Relaxed point defects in CrIrO4 (I41md)

Each is one defect in a periodic cell, named by the atoms that it adds and removes. Nearby atoms may have rearranged, and its site needn't be the most stable one. Unless it was free, the lattice is the bulk crystal's, which may come from another functional.

One O vacancy (Cr16Ir16O63, net moment 22.1 μB), relaxed in r2SCAN:
95
Lattice="6.3295 -6.3295 6.0731 6.3295 6.3295 6.0731 -6.3295 6.3295 6.0731" pbc="T T T"
O 1.21 0.044 1.441
Ir 0 0.021 3.038
O 0 1.959 2.995
O 3.161 -1.238 3.061
O 3.158 1.241 3.062
Cr 3.156 0.003 4.531
O -1.942 3.164 4.522
O 1.942 3.164 4.522
O 4.385 3.157 4.513
O 4.409 -3.173 4.556
O 1.233 0.005 4.577
Ir 0 3.164 4.581
O 3.162 -1.218 6.041
Cr 0 0.003 6.047
O 3.16 1.223 6.037
O -3.168 5.107 6.036
O 3.168 5.107 6.036
Ir 3.168 -3.161 6.083
O 6.33 -1.935 6.116
O 0 1.926 6.108
O 6.33 1.913 6.099
Ir 3.164 3.163 6.086
O 0 4.404 6.113
O 6.33 4.353 6.1
O 5.12 6.374 7.514
O 4.428 -3.173 7.608
Cr 6.33 -3.053 7.615
O 1.221 0.005 7.556
Ir 3.16 0.003 7.608
O 5.105 0.006 7.559
O 7.554 0.006 7.559
Cr 6.33 3.137 7.595
O -1.924 3.161 7.621
Cr 0 3.161 7.57
O 1.924 3.161 7.621
O 4.404 3.158 7.623
Ir -3.165 6.336 7.6
O -1.226 6.335 7.558
O 1.226 6.335 7.558
Ir 3.165 6.336 7.6
O 0 4.413 9.049
Cr 3.168 -3.168 9.086
O 6.33 -1.925 9.102
O 3.168 -1.238 9.141
O 9.491 -1.238 9.141
Ir 0 0.008 9.123
Ir 6.33 0.014 9.128
O 3.158 1.245 9.145
O 9.501 1.245 9.145
O 0 1.944 9.109
O 6.33 1.947 9.085
Cr 3.17 3.168 9.081
O 6.33 4.401 9.062
O 3.168 5.091 9.134
Ir 0 6.312 9.134
O 3.172 7.571 9.135
O 0 8.258 9.055
Cr 3.178 0.002 10.609
Cr 9.481 0.002 10.609
O 1.921 3.157 10.629
O 4.387 3.176 10.59
Ir 6.33 3.179 10.644
O 8.272 3.176 10.59
Cr 3.173 6.333 10.604
O 5.097 6.335 10.65
Ir 0 9.473 10.624
O 1.945 9.486 10.586
O 1.23 0.009 10.68
O 5.092 0.007 10.664
O 7.567 0.007 10.664
Ir 0 3.15 10.676
O -1.239 6.325 10.663
O 1.239 6.325 10.663
Cr 6.33 0.006 12.133
O 3.176 1.228 12.111
O 9.483 1.228 12.111
O 3.167 5.112 12.114
Cr 0 6.349 12.129
O 3.169 7.552 12.11
Cr 0 12.481 12.106
O 6.33 1.935 12.173
Ir 3.162 3.168 12.156
O 6.33 4.415 12.177
Ir 3.165 9.492 12.159
Cr 6.33 3.168 13.638
O 5.109 6.334 13.629
O 1.901 3.157 13.681
O 4.4 3.172 13.687
O 8.259 3.172 13.687
Ir 3.17 6.333 13.681
O 1.925 9.488 13.696
O 6.33 4.391 15.15
Cr 3.162 3.162 15.159
Cr 3.16 9.497 15.154
O 5.099 6.339 16.753
